Relaxed structures from a DFT study of the reaction O-H* + Hf(NEtMe)4 → O-Hf(NEtMe)3* + HNEtMe (first ligand exchange) on Si(100)-(2×1), with one OH and one H on each dimer, and every OH on the same side of the row

They can include metastable forms and reference structures, such as a clean host or a free molecule. Learned potentials proposed many of the starting structures, and made any amorphous part.

A slab (H24O4Si56), relaxed in r2SCAN+rVV10 with the first 32 atoms held:
84
Lattice="10.8715 0 0 0 10.8715 0 0 0 32.5" pbc="T T F"
H 0.806 0.806 6.005
H 6.239 0.804 6
H 1.912 1.912 6.005
H 7.35 1.914 6
H 3.524 3.524 6.005
H 8.957 3.522 6
H 4.63 4.63 6.005
H 10.068 4.632 6
H 0.804 6.239 6
H 6.242 6.242 6.005
H 7.348 7.348 6.005
H 1.914 7.35 6
H 3.522 8.957 6
H 8.959 8.959 6.005
H 4.632 10.068 6
H 10.066 10.066 6.005
Si 0 0 6.928
Si 5.436 0 6.928
Si 2.718 2.718 6.928
Si 8.154 2.718 6.928
Si 0 5.436 6.928
Si 5.436 5.436 6.928
Si 2.718 8.154 6.928
Si 8.154 8.154 6.928
Si 4.077 1.359 8.287
Si 9.513 1.359 8.287
Si 1.359 4.077 8.287
Si 6.795 4.077 8.287
Si 4.077 6.795 8.287
Si 9.513 6.795 8.287
Si 1.359 9.513 8.287
Si 6.795 9.513 8.287
Si 8.131 0.023 9.644
Si 5.457 2.696 9.643
Si 10.849 2.741 9.643
Si 8.175 5.414 9.643
Si 2.695 5.459 9.644
Si 0.021 8.132 9.643
Si 5.413 8.176 9.644
Si 2.739 10.85 9.643
Si 1.357 1.358 10.922
Si 4.075 4.076 10.922
Si 6.793 6.794 10.922
Si 9.511 9.512 10.922
Si 6.795 1.36 11.079
Si 9.513 4.078 11.079
Si 1.359 6.796 11.079
Si 4.077 9.514 11.079
Si 2.727 2.706 12.241
Si 5.444 5.424 12.241
Si 8.162 8.142 12.241
Si 0.009 10.86 12.241
Si 8.158 2.716 12.476
Si 0.004 5.433 12.476
Si 2.722 8.151 12.477
Si 5.44 10.869 12.477
Si 9.583 1.279 13.72
Si 4.014 1.423 13.73
Si 1.43 3.997 13.719
Si 6.732 4.142 13.73
Si 4.148 6.715 13.72
Si 9.45 6.859 13.73
Si 6.866 9.433 13.719
Si 1.296 9.577 13.731
Si 2.218 0.502 14.941
Si 0.496 2.207 14.944
Si 4.936 3.22 14.94
Si 3.214 4.924 14.944
Si 7.654 5.938 14.941
Si 5.932 7.643 14.944
Si 10.371 8.656 14.941
Si 8.65 10.361 14.944
H 2.582 0.137 16.344
H 5.299 2.855 16.344
H 8.017 5.573 16.344
H 10.735 8.29 16.344
O 10.838 2.593 16.475
O 2.682 5.307 16.476
O 5.404 8.028 16.477
O 8.12 10.746 16.476
H 8.66 0.506 16.961
H 0.511 3.218 16.964
H 3.229 5.927 16.968
H 5.947 8.656 16.963

A slab (C12H56HfN4O4Si56), relaxed in r2SCAN+rVV10 with the first 32 atoms held:
133
Lattice="10.8715 0 0 0 10.8715 0 0 0 32.5" pbc="T T F"
H 0.806 0.806 6.005
H 6.239 0.804 6
H 1.912 1.912 6.005
H 7.35 1.914 6
H 3.524 3.524 6.005
H 8.957 3.522 6
H 4.63 4.63 6.005
H 10.068 4.632 6
H 0.804 6.239 6
H 6.242 6.242 6.005
H 7.348 7.348 6.005
H 1.914 7.35 6
H 3.522 8.957 6
H 8.959 8.959 6.005
H 4.632 10.068 6
H 10.066 10.066 6.005
Si 0 0 6.928
Si 5.436 0 6.928
Si 2.718 2.718 6.928
Si 8.154 2.718 6.928
Si 0 5.436 6.928
Si 5.436 5.436 6.928
Si 2.718 8.154 6.928
Si 8.154 8.154 6.928
Si 4.077 1.359 8.287
Si 9.513 1.359 8.287
Si 1.359 4.077 8.287
Si 6.795 4.077 8.287
Si 4.077 6.795 8.287
Si 9.513 6.795 8.287
Si 1.359 9.513 8.287
Si 6.795 9.513 8.287
Si 8.132 0.027 9.644
Si 5.465 2.7 9.645
Si 10.844 2.739 9.64
Si 8.167 5.411 9.646
Si 2.698 5.46 9.641
Si 0.022 8.141 9.646
Si 5.414 8.172 9.643
Si 2.738 10.842 9.641
Si 1.343 1.344 10.91
Si 4.088 4.088 10.919
Si 6.784 6.788 10.931
Si 9.515 9.528 10.927
Si 6.805 1.366 11.087
Si 9.498 4.065 11.077
Si 1.365 6.8 11.073
Si 4.082 9.51 11.077
Si 2.737 2.686 12.189
Si 8.169 8.143 12.222
Si 10.863 0.013 12.274
Si 5.432 5.435 12.28
Si 10.866 5.43 12.442
Si 8.162 2.71 12.515
Si 2.729 8.151 12.48
Si 5.453 10.864 12.465
Si 1.431 3.979 13.629
Si 4.011 1.417 13.695
Si 9.457 6.855 13.703
Si 6.893 9.44 13.698
Si 1.297 9.575 13.719
Si 9.578 1.285 13.812
Si 6.728 4.142 13.763
Si 4.137 6.736 13.777
Si 2.235 0.49 14.925
Si 0.557 2.229 14.942
Si 4.898 3.216 14.924
Si 3.168 4.894 14.903
Si 7.658 5.966 14.928
Si 10.393 8.627 14.927
Si 5.953 7.684 14.955
Si 8.658 10.317 15.004
H 2.652 0.107 16.3
H 5.161 2.836 16.344
H 8.054 5.653 16.331
H 10.781 8.211 16.308
O 2.469 5.107 16.405
O 0.256 2.824 16.509
O 5.532 8.141 16.497
O 8.141 10.568 16.536
H 0.816 3.594 16.728
H 7.203 2.13 16.836
H 8.613 3.17 16.759
H 6.114 8.802 16.891
H 8.543 0.432 17.114
H 2.99 5.477 17.125
H 9.862 4.902 17.418
C 7.935 2.667 17.458
H 6.639 4.389 17.643
H 0.361 5.97 17.667
H 1.981 9.893 18.005
H 10.311 9.977 18.034
H 3.38 1.105 18.065
N 8.709 1.685 18.235
C 10.528 5.303 18.184
C 7.193 3.708 18.291
H 6.918 0.641 18.672
N 1.373 0.899 18.73
H 2.653 2.573 18.721
C 2.696 1.485 18.839
Hf 10.683 2.218 18.825
C 1.419 10.329 18.848
N 0.313 4.234 18.917
H 7.885 4.306 18.888
H 9.914 5.932 18.851
C 0.033 9.718 18.915
H 6.474 3.239 18.965
H 2.129 6.368 19
H 0.085 8.629 18.964
H 3.061 4.856 19.134
C 7.838 0.967 19.176
H 8.344 0.076 19.547
C 2.354 5.516 19.646
H 3.159 1.271 19.817
H 1.984 10.049 19.754
H 10.374 10.071 19.803
H 7.553 1.571 20.042
C 1.089 4.751 20.036
H 2.852 5.905 20.536
H 0.458 5.419 20.648
H 1.369 3.914 20.683
N 10.42 2.006 20.844
H 9.056 3.604 20.755
H 1.043 0.637 21.265
C 9.508 2.931 21.491
C 0.285 1.209 21.806
H 8.685 2.43 22.017
H 9.724 10.458 21.983
H 10.031 3.561 22.228
H 0.828 1.874 22.502
C 10.299 0.251 22.632
H 9.597 0.784 23.274
H 0.059 10.507 23.276

A slab (C12H56HfN4O4Si56), relaxed in r2SCAN+rVV10 with the first 32 atoms held:
133
Lattice="10.8715 0 0 0 10.8715 0 0 0 32.5" pbc="T T F"
H 0.806 0.806 6.005
H 6.239 0.804 6
H 1.912 1.912 6.005
H 7.35 1.914 6
H 3.524 3.524 6.005
H 8.957 3.522 6
H 4.63 4.63 6.005
H 10.068 4.632 6
H 0.804 6.239 6
H 6.242 6.242 6.005
H 7.348 7.348 6.005
H 1.914 7.35 6
H 3.522 8.957 6
H 8.959 8.959 6.005
H 4.632 10.068 6
H 10.066 10.066 6.005
Si 0 0 6.928
Si 5.436 0 6.928
Si 2.718 2.718 6.928
Si 8.154 2.718 6.928
Si 0 5.436 6.928
Si 5.436 5.436 6.928
Si 2.718 8.154 6.928
Si 8.154 8.154 6.928
Si 4.077 1.359 8.287
Si 9.513 1.359 8.287
Si 1.359 4.077 8.287
Si 6.795 4.077 8.287
Si 4.077 6.795 8.287
Si 9.513 6.795 8.287
Si 1.359 9.513 8.287
Si 6.795 9.513 8.287
Si 8.131 0.026 9.643
Si 5.463 2.699 9.645
Si 10.845 2.739 9.641
Si 8.171 5.41 9.645
Si 2.698 5.459 9.641
Si 0.022 8.139 9.645
Si 5.415 8.172 9.643
Si 2.737 10.847 9.643
Si 1.345 1.351 10.918
Si 4.084 4.085 10.92
Si 6.789 6.789 10.927
Si 9.513 9.525 10.924
Si 6.803 1.365 11.085
Si 9.503 4.066 11.08
Si 1.363 6.797 11.073
Si 4.082 9.511 11.075
Si 2.733 2.697 12.209
Si 8.168 8.143 12.225
Si 10.863 0.007 12.267
Si 5.439 5.43 12.267
Si 8.163 2.708 12.509
Si 10.87 5.428 12.454
Si 2.727 8.151 12.473
Si 5.45 10.865 12.467
Si 4.01 1.417 13.703
Si 1.433 3.989 13.669
Si 9.455 6.855 13.707
Si 6.891 9.441 13.702
Si 1.294 9.572 13.714
Si 9.576 1.278 13.798
Si 6.729 4.138 13.755
Si 4.143 6.733 13.752
Si 2.229 0.485 14.924
Si 0.542 2.219 14.943
Si 4.904 3.214 14.926
Si 3.192 4.912 14.919
Si 7.653 5.961 14.924
Si 5.947 7.677 14.945
Si 10.392 8.629 14.928
Si 8.658 10.319 15.005
H 2.639 0.085 16.295
H 5.177 2.843 16.345
H 8.034 5.646 16.331
H 10.781 8.218 16.311
O 0.183 2.78 16.504
O 2.597 5.2 16.453
O 5.499 8.111 16.487
O 8.144 10.571 16.536
H 8.592 3.136 16.799
H 0.713 3.551 16.781
H 7.168 2.116 16.898
H 6.076 8.76 16.906
H 3.14 5.733 17.043
H 8.542 0.426 17.128
H 9.901 4.961 17.31
C 7.915 2.646 17.509
H 6.648 4.387 17.694
H 0.423 5.984 17.667
H 3.377 1.117 17.986
H 10.376 10.014 18.033
C 10.53 5.336 18.121
H 2.045 9.956 18.067
N 8.684 1.653 18.278
C 7.201 3.705 18.343
H 2.671 2.641 18.522
H 6.919 0.55 18.664
N 1.392 0.972 18.719
C 2.716 1.569 18.74
H 9.888 5.974 18.745
Hf 10.648 2.224 18.858
N 0.259 4.238 18.856
H 7.912 4.3 18.921
C 0.079 9.779 18.934
C 1.458 10.407 18.884
H 6.484 3.257 19.033
H 0.143 8.691 19.003
C 7.808 0.916 19.196
H 2.097 5.164 19.286
H 8.332 0.051 19.6
H 3.209 1.443 19.717
C 1.252 4.69 19.82
H 10.395 10.141 19.802
H 2.006 10.16 19.811
H 7.465 1.521 20.041
H 1.667 3.813 20.329
H 0.455 6.624 20.446
H 8.861 3.397 20.849
N 10.424 1.989 20.882
C 0.735 5.661 20.878
H 1.241 0.852 21.266
H 10.734 5.247 21.384
C 9.388 2.75 21.556
H 1.509 5.848 21.625
C 0.423 1.311 21.825
H 8.633 2.116 22.038
H 10.123 10.367 22.049
H 9.812 3.4 22.338
H 0.882 2.053 22.504
C 10.609 0.245 22.678
H 9.851 0.675 23.334
H 0.469 10.609 23.31

A slab (C12H56HfN4O4Si56), relaxed in r2SCAN+rVV10 with the first 32 atoms held:
133
Lattice="10.8715 0 0 0 10.8715 0 0 0 32.5" pbc="T T F"
H 0.806 0.806 6.005
H 6.239 0.804 6
H 1.912 1.912 6.005
H 7.35 1.914 6
H 3.524 3.524 6.005
H 8.957 3.522 6
H 4.63 4.63 6.005
H 10.068 4.632 6
H 0.804 6.239 6
H 6.242 6.242 6.005
H 7.348 7.348 6.005
H 1.914 7.35 6
H 3.522 8.957 6
H 8.959 8.959 6.005
H 4.632 10.068 6
H 10.066 10.066 6.005
Si 0 0 6.928
Si 5.436 0 6.928
Si 2.718 2.718 6.928
Si 8.154 2.718 6.928
Si 0 5.436 6.928
Si 5.436 5.436 6.928
Si 2.718 8.154 6.928
Si 8.154 8.154 6.928
Si 4.077 1.359 8.287
Si 9.513 1.359 8.287
Si 1.359 4.077 8.287
Si 6.795 4.077 8.287
Si 4.077 6.795 8.287
Si 9.513 6.795 8.287
Si 1.359 9.513 8.287
Si 6.795 9.513 8.287
Si 8.132 0.027 9.643
Si 5.463 2.699 9.646
Si 10.845 2.739 9.641
Si 8.171 5.41 9.645
Si 2.697 5.459 9.641
Si 0.022 8.138 9.645
Si 5.414 8.173 9.642
Si 2.736 10.847 9.643
Si 1.344 1.351 10.919
Si 4.084 4.085 10.921
Si 6.788 6.788 10.926
Si 9.515 9.525 10.924
Si 6.805 1.366 11.085
Si 9.503 4.066 11.081
Si 1.362 6.796 11.074
Si 4.081 9.511 11.074
Si 2.73 2.698 12.21
Si 8.168 8.143 12.222
Si 10.864 0.007 12.27
Si 5.439 5.43 12.268
Si 8.164 2.709 12.511
Si 10.869 5.428 12.456
Si 2.726 8.151 12.473
Si 5.451 10.866 12.464
Si 4.012 1.418 13.698
Si 1.429 3.987 13.674
Si 9.453 6.857 13.706
Si 6.89 9.441 13.697
Si 1.295 9.571 13.718
Si 9.576 1.277 13.801
Si 6.73 4.14 13.758
Si 4.141 6.733 13.751
Si 2.238 0.483 14.923
Si 0.546 2.21 14.949
Si 4.904 3.215 14.924
Si 3.191 4.911 14.919
Si 7.652 5.966 14.926
Si 5.943 7.681 14.942
Si 10.388 8.63 14.93
Si 8.651 10.321 15.006
H 2.655 0.097 16.297
H 5.169 2.843 16.345
H 8.037 5.654 16.331
H 10.78 8.208 16.307
O 0.197 2.758 16.517
O 2.598 5.195 16.454
O 5.49 8.126 16.48
O 8.122 10.581 16.53
H 8.57 3.13 16.784
H 0.723 3.533 16.783
H 7.142 2.12 16.899
H 6.066 8.78 16.894
H 3.148 5.714 17.05
H 8.517 0.436 17.127
H 9.847 4.845 17.326
C 7.894 2.65 17.501
H 0.398 5.865 17.564
H 6.657 4.414 17.688
H 1.882 9.875 17.943
H 10.206 10.023 17.996
H 3.314 1.056 18.078
C 10.505 5.269 18.088
N 8.662 1.66 18.273
C 7.192 3.716 18.335
H 6.898 0.561 18.678
N 1.301 0.865 18.73
H 2.605 2.525 18.746
H 9.893 5.967 18.675
H 10.843 8.607 18.819
C 10.806 9.697 18.85
C 1.328 10.292 18.801
C 2.631 1.434 18.853
Hf 10.626 2.197 18.883
N 0.226 4.218 18.899
H 7.909 4.291 18.928
H 6.461 3.276 19.015
C 7.784 0.941 19.205
H 2.135 5.041 19.257
H 8.309 0.086 19.631
H 1.893 9.972 19.695
H 3.086 1.204 19.829
C 1.234 4.731 19.817
H 10.289 9.99 19.767
H 7.438 1.564 20.034
H 0.669 6.819 20.091
H 1.545 3.91 20.473
C 0.78 5.907 20.679
N 10.404 1.935 20.903
H 9.03 3.498 20.915
H 0.816 0.311 21.202
H 10.693 5.694 21.155
H 1.515 6.108 21.461
C 9.433 2.757 21.616
C 0.136 0.944 21.769
H 8.578 2.14 21.941
H 10.247 0.296 22.237
H 0.715 1.395 22.585
H 0.047 3.996 22.607
C 9.984 3.484 22.843
H 9.265 4.227 23.196
H 10.175 2.795 23.666

A slab (C12H56HfN4O4Si56), relaxed in r2SCAN+rVV10 with the first 32 atoms held:
133
Lattice="10.8715 0 0 0 10.8715 0 0 0 32.5" pbc="T T F"
H 0.806 0.806 6.006
H 6.239 0.804 6
H 1.912 1.912 6.006
H 7.35 1.914 6
H 3.524 3.524 6.006
H 8.957 3.522 6
H 4.63 4.63 6.006
H 10.068 4.632 6
H 0.804 6.239 6
H 6.242 6.242 6.006
H 7.348 7.348 6.006
H 1.914 7.35 6
H 3.522 8.957 6
H 8.959 8.959 6.006
H 4.632 10.068 6
H 10.066 10.066 6.006
Si 0 0 6.928
Si 5.436 0 6.928
Si 2.718 2.718 6.928
Si 8.154 2.718 6.928
Si 0 5.436 6.928
Si 5.436 5.436 6.928
Si 2.718 8.154 6.928
Si 8.154 8.154 6.928
Si 4.077 1.359 8.287
Si 9.513 1.359 8.287
Si 1.359 4.077 8.287
Si 6.795 4.077 8.287
Si 4.077 6.795 8.287
Si 9.513 6.795 8.287
Si 1.359 9.513 8.287
Si 6.795 9.513 8.287
Si 8.133 0.025 9.64
Si 5.457 2.697 9.648
Si 10.846 2.741 9.644
Si 8.18 5.409 9.645
Si 2.694 5.457 9.638
Si 0.021 8.131 9.645
Si 5.417 8.175 9.64
Si 2.735 10.858 9.647
Si 1.349 1.368 10.934
Si 4.066 4.077 10.922
Si 6.8 6.793 10.917
Si 9.511 9.518 10.92
Si 6.81 1.366 11.078
Si 9.511 4.067 11.09
Si 1.353 6.779 11.074
Si 4.085 9.52 11.067
Si 5.448 5.422 12.229
Si 8.165 8.146 12.235
Si 10.864 0.001 12.252
Si 2.706 2.73 12.258
Si 2.726 8.144 12.438
Si 5.46 0 12.461
Si 8.168 2.705 12.506
Si 0.004 5.413 12.49
Si 4.032 1.433 13.695
Si 6.722 4.141 13.734
Si 4.148 6.725 13.685
Si 9.452 6.854 13.718
Si 6.888 9.45 13.715
Si 1.3 9.552 13.684
Si 9.586 1.268 13.784
Si 1.417 4 13.788
Si 2.268 0.449 14.874
Si 4.9 3.239 14.928
Si 7.627 5.968 14.908
Si 5.917 7.67 14.911
Si 10.403 8.632 14.922
Si 0.558 2.139 14.987
Si 3.22 4.969 14.952
Si 8.673 10.321 15.004
H 7.494 2.31 16.158
H 2.65 0.073 16.266
H 5.205 2.872 16.342
H 7.957 5.643 16.322
H 10.818 8.254 16.307
H 8.921 3.282 16.519
O 2.822 5.439 16.498
O 5.394 8.043 16.453
O 0.267 2.364 16.631
O 8.206 10.564 16.554
H 3.383 6.131 16.864
H 5.971 8.638 16.944
C 8.033 2.827 16.967
H 8.461 0.516 17.092
H 10.092 4.97 17.131
H 0.885 1.839 17.237
H 7.381 3.637 17.319
H 9.237 7.217 17.748
H 0.515 5.954 17.767
H 1.514 10.118 17.942
H 6.417 1.213 17.954
H 3.482 1.913 17.996
N 8.391 1.901 18.038
C 10.454 5.444 18.05
H 10.653 10.416 18.048
H 3.603 0.209 18.456
C 9.424 6.469 18.522
C 0.732 10.556 18.575
C 7.164 1.464 18.721
C 3.465 1.221 18.842
H 8.476 5.98 18.76
N 0.953 1.096 18.857
Hf 10.228 2.443 18.927
N 10.744 4.412 19.038
H 7.755 10.284 19.04
H 6.734 2.298 19.299
H 9.766 7 19.412
H 4.317 1.452 19.485
H 0.688 9.961 19.5
C 7.37 0.256 19.617
C 2.164 1.358 19.625
H 1.606 5.341 19.813
H 2.106 2.38 20.019
H 6.421 10.828 20.066
C 0.641 4.936 20.154
H 8.076 0.476 20.418
H 2.195 0.691 20.501
H 8.492 3.778 20.742
H 0.117 5.74 20.687
N 9.815 2.15 20.892
H 0.841 4.149 20.884
H 10.809 0.365 21.254
C 8.845 3.055 21.485
C 10.28 1.136 21.82
H 7.967 2.51 21.863
H 9.416 0.638 22.292
H 9.26 3.638 22.317
H 1.216 2.131 22.484
C 0.329 1.665 22.918
H 10.701 2.406 23.544
H 0.654 0.85 23.568

A slab (C9H47HfN3O4Si56), relaxed in r2SCAN+rVV10 with the first 32 atoms held:
120
Lattice="10.8715 0 0 0 10.8715 0 0 0 32.5" pbc="T T F"
H 0.806 0.806 6.005
H 6.239 0.804 6
H 1.912 1.912 6.005
H 7.35 1.914 6
H 3.524 3.524 6.005
H 8.957 3.522 6
H 4.63 4.63 6.005
H 10.068 4.632 6
H 0.804 6.239 6
H 6.242 6.242 6.005
H 7.348 7.348 6.005
H 1.914 7.35 6
H 3.522 8.957 6
H 8.959 8.959 6.005
H 4.632 10.068 6
H 10.066 10.066 6.005
Si 0 0 6.928
Si 5.436 0 6.928
Si 2.718 2.718 6.928
Si 8.154 2.718 6.928
Si 0 5.436 6.928
Si 5.436 5.436 6.928
Si 2.718 8.154 6.928
Si 8.154 8.154 6.928
Si 4.077 1.359 8.287
Si 9.513 1.359 8.287
Si 1.359 4.077 8.287
Si 6.795 4.077 8.287
Si 4.077 6.795 8.287
Si 9.513 6.795 8.287
Si 1.359 9.513 8.287
Si 6.795 9.513 8.287
Si 8.134 0.023 9.644
Si 5.458 2.696 9.644
Si 10.847 2.739 9.646
Si 8.181 5.407 9.641
Si 2.696 5.459 9.643
Si 0.023 8.132 9.643
Si 5.412 8.176 9.641
Si 2.732 10.858 9.647
Si 1.346 1.362 10.939
Si 4.074 4.077 10.922
Si 6.797 6.789 10.907
Si 9.518 9.516 10.923
Si 6.801 1.363 11.078
Si 9.513 4.07 11.086
Si 1.358 6.792 11.078
Si 4.075 9.519 11.071
Si 2.715 2.724 12.249
Si 5.458 5.421 12.232
Si 8.164 8.137 12.222
Si 10.868 10.862 12.268
Si 5.444 0 12.464
Si 8.164 2.704 12.495
Si 0.007 5.426 12.479
Si 2.721 8.157 12.465
Si 4.016 1.427 13.709
Si 6.734 4.139 13.738
Si 4.162 6.727 13.688
Si 9.447 6.856 13.713
Si 6.877 9.433 13.692
Si 1.3 9.568 13.74
Si 9.577 1.273 13.771
Si 1.427 4.011 13.753
Si 2.239 0.498 14.929
Si 4.912 3.233 14.921
Si 3.23 4.965 14.934
Si 7.654 5.946 14.936
Si 5.937 7.657 14.924
Si 10.368 8.639 14.936
Si 0.518 2.203 14.974
Si 8.628 10.333 14.985
H 2.643 0.159 16.33
H 5.22 2.872 16.336
H 8.028 5.595 16.343
H 10.729 8.221 16.324
O 0.122 2.57 16.519
O 2.83 5.447 16.48
O 5.42 8.069 16.458
O 8.036 10.578 16.506
H 3.375 6.164 16.822
H 8.1 2.939 16.919
H 5.963 8.733 16.897
H 8.417 0.381 17.129
H 10.652 10.557 17.419
H 6.775 1.936 17.469
H 10.51 5.879 17.747
C 7.633 2.522 17.823
H 1.329 9.835 17.844
H 6.415 4.272 18.158
H 1.561 4.449 18.337
C 0.42 10.279 18.27
Hf 10.581 2.163 18.388
H 0.981 6.848 18.354
N 8.593 1.608 18.459
C 0.238 6.099 18.634
C 7.145 3.668 18.701
H 10.751 9.491 18.816
H 7.976 4.316 18.987
H 7.122 0.225 19.083
N 0.71 0.559 19.112
C 0.919 4.831 19.139
H 10.456 6.54 19.39
C 7.983 0.774 19.488
N 10.862 3.782 19.549
H 6.663 3.302 19.61
H 2.565 10.694 19.734
H 8.708 0.044 19.851
H 1.586 5.072 19.982
C 1.634 0.22 20.172
H 7.629 1.352 20.35
H 2.39 2.218 20.502
C 10.188 4.047 20.802
H 9.562 4.948 20.769
H 1.213 10.269 20.775
C 1.954 1.396 21.074
H 9.531 3.213 21.068
H 1.052 1.771 21.561
H 0.04 4.175 21.62
H 2.664 1.099 21.848

A slab (C9H47HfN3O4Si56), relaxed in r2SCAN+rVV10 with the first 32 atoms held:
120
Lattice="10.8715 0 0 0 10.8715 0 0 0 32.5" pbc="T T F"
H 0.806 0.806 6.005
H 6.239 0.804 6
H 1.912 1.912 6.005
H 7.35 1.914 6
H 3.524 3.524 6.005
H 8.957 3.522 6
H 4.63 4.63 6.005
H 10.068 4.632 6
H 0.804 6.239 6
H 6.242 6.242 6.005
H 7.348 7.348 6.005
H 1.914 7.35 6
H 3.522 8.957 6
H 8.959 8.959 6.005
H 4.632 10.068 6
H 10.066 10.066 6.005
Si 0 0 6.928
Si 5.436 0 6.928
Si 2.718 2.718 6.928
Si 8.154 2.718 6.928
Si 0 5.436 6.928
Si 5.436 5.436 6.928
Si 2.718 8.154 6.928
Si 8.154 8.154 6.928
Si 4.077 1.359 8.287
Si 9.513 1.359 8.287
Si 1.359 4.077 8.287
Si 6.795 4.077 8.287
Si 4.077 6.795 8.287
Si 9.513 6.795 8.287
Si 1.359 9.513 8.287
Si 6.795 9.513 8.287
Si 8.131 0.022 9.643
Si 5.457 2.696 9.642
Si 10.847 2.742 9.645
Si 8.177 5.412 9.643
Si 2.695 5.458 9.642
Si 0.022 8.13 9.641
Si 5.415 8.176 9.644
Si 2.736 10.855 9.646
Si 1.352 1.363 10.929
Si 4.075 4.077 10.921
Si 6.798 6.793 10.921
Si 9.511 9.507 10.918
Si 6.795 1.361 11.077
Si 9.512 4.076 11.085
Si 1.358 6.793 11.078
Si 4.079 9.518 11.075
Si 2.721 2.72 12.246
Si 5.449 5.423 12.238
Si 8.167 8.138 12.244
Si 10.868 10.859 12.24
Si 8.157 2.708 12.482
Si 0.005 5.431 12.481
Si 2.723 8.153 12.465
Si 5.444 10.87 12.475
Si 9.576 1.27 13.73
Si 4.013 1.428 13.722
Si 1.43 4.008 13.738
Si 6.729 4.137 13.735
Si 4.154 6.724 13.706
Si 9.455 6.856 13.74
Si 6.878 9.438 13.717
Si 1.297 9.576 13.715
Si 2.219 0.499 14.922
Si 0.496 2.206 14.943
Si 4.915 3.233 14.935
Si 3.217 4.954 14.948
Si 7.649 5.937 14.941
Si 5.935 7.652 14.936
Si 10.381 8.661 14.938
Si 8.65 10.352 14.979
H 2.606 0.109 16.312
H 5.244 2.88 16.349
H 7.998 5.562 16.349
H 10.763 8.312 16.341
O 0.033 2.608 16.453
O 2.774 5.407 16.491
O 5.42 8.046 16.475
O 8.107 10.636 16.512
H 3.31 6.109 16.875
H 5.965 8.699 16.926
H 8.542 0.416 17.114
H 0.268 5.429 17.23
H 7.808 3.151 17.374
H 6.79 1.724 17.537
H 9.803 6.458 17.733
C 7.485 2.374 18.081
C 10.601 5.799 18.109
H 0.935 0.346 18.313
Hf 10.348 2.742 18.317
H 1.108 7.438 18.38
H 2.567 0.926 18.605
N 8.628 1.614 18.594
N 10.001 4.666 18.805
H 6.923 2.875 18.881
H 2.947 3.985 18.972
C 0.697 6.61 18.963
H 7.363 0.027 19.099
C 1.575 0.833 19.06
H 9.69 9.998 19.08
H 8.205 5.645 19.345
H 1.526 5.983 19.299
C 8.186 0.604 19.548
N 1.013 2.113 19.461
H 3.803 2.544 19.524
C 3.145 3.355 19.843
C 9.01 5.045 19.794
H 0.207 7.034 19.841
H 1.649 0.14 19.91
C 9.298 10.529 19.952
H 8.552 4.156 20.24
H 10.12 0.199 20.425
H 7.763 1.09 20.442
C 1.834 2.828 20.425
H 3.685 3.945 20.586
H 9.442 5.628 20.617
H 8.927 9.786 20.659
H 1.249 3.669 20.807
H 2.05 2.173 21.283

A slab (C9H47HfN3O4Si56), relaxed in r2SCAN+rVV10 with the first 32 atoms held:
120
Lattice="10.8715 0 0 0 10.8715 0 0 0 32.5" pbc="T T F"
H 0.806 0.806 6.005
H 6.239 0.804 6
H 1.912 1.912 6.005
H 7.35 1.914 6
H 3.524 3.524 6.005
H 8.957 3.522 6
H 4.63 4.63 6.005
H 10.068 4.632 6
H 0.804 6.239 6
H 6.242 6.242 6.005
H 7.348 7.348 6.005
H 1.914 7.35 6
H 3.522 8.957 6
H 8.959 8.959 6.005
H 4.632 10.068 6
H 10.066 10.066 6.005
Si 0 0 6.928
Si 5.436 0 6.928
Si 2.718 2.718 6.928
Si 8.154 2.718 6.928
Si 0 5.436 6.928
Si 5.436 5.436 6.928
Si 2.718 8.154 6.928
Si 8.154 8.154 6.928
Si 4.077 1.359 8.287
Si 9.513 1.359 8.287
Si 1.359 4.077 8.287
Si 6.795 4.077 8.287
Si 4.077 6.795 8.287
Si 9.513 6.795 8.287
Si 1.359 9.513 8.287
Si 6.795 9.513 8.287
Si 8.131 0.022 9.643
Si 5.456 2.698 9.642
Si 10.848 2.741 9.645
Si 8.177 5.412 9.642
Si 2.696 5.459 9.644
Si 0.024 8.129 9.639
Si 5.414 8.176 9.644
Si 2.736 10.854 9.646
Si 1.352 1.36 10.93
Si 4.076 4.079 10.924
Si 6.797 6.792 10.92
Si 9.513 9.506 10.914
Si 6.793 1.363 11.075
Si 9.513 4.078 11.083
Si 1.36 6.796 11.079
Si 4.077 9.516 11.077
Si 2.723 2.717 12.244
Si 5.449 5.427 12.244
Si 8.169 8.138 12.236
Si 10.87 10.853 12.242
Si 5.443 -0.001 12.472
Si 8.155 2.712 12.477
Si 0.006 5.436 12.479
Si 2.723 8.154 12.476
Si 9.571 1.269 13.718
Si 4.015 1.427 13.723
Si 1.431 4.01 13.731
Si 6.734 4.14 13.736
Si 4.156 6.726 13.719
Si 9.455 6.862 13.736
Si 6.881 9.438 13.704
Si 1.295 9.577 13.731
Si 2.216 0.511 14.928
Si 0.487 2.209 14.923
Si 4.923 3.228 14.935
Si 3.221 4.944 14.947
Si 7.655 5.942 14.943
Si 5.944 7.661 14.94
Si 10.372 8.663 14.949
Si 8.638 10.36 14.977
H 2.588 0.152 16.332
H 5.257 2.873 16.347
O 10.863 2.603 16.429
H 8.017 5.577 16.35
H 10.745 8.291 16.351
O 2.761 5.371 16.492
O 5.452 8.083 16.478
O 8.049 10.651 16.491
H 3.296 6.058 16.902
H 5.998 8.754 16.902
H 8.476 0.379 17.15
H 7.806 3.014 17.29
H 0.227 5.439 17.334
H 6.702 1.727 17.728
C 7.498 2.368 18.122
H 9.883 6.339 18.242
Hf 10.453 2.566 18.328
C 10.767 5.688 18.346
H 0.19 10.748 18.312
H 1.29 7.332 18.455
H 1.937 10.685 18.504
N 8.638 1.599 18.622
H 3.284 2.889 18.587
H 3.699 1.196 18.872
H 7.061 3.011 18.901
H 7.86 9.769 18.925
C 1.011 0.124 19.003
N 10.386 4.455 19.021
C 1.01 6.457 19.047
H 6.444 10.806 19.128
H 1.89 5.821 19.162
N 0.99 1.539 19.343
C 3.409 2.128 19.362
C 7.388 10.5 19.583
C 8.308 0.824 19.819
H 0.873 10.364 19.893
H 4.232 2.431 20.014
H 0.705 6.809 20.035
C 2.114 1.967 20.158
H 8.845 5.299 20.208
H 9.243 0.47 20.265
C 9.728 4.651 20.301
H 7.157 10.016 20.534
H 7.837 1.488 20.563
H 1.857 2.925 20.618
H 9.384 3.69 20.706
H 2.269 1.251 20.979
H 10.392 5.092 21.054
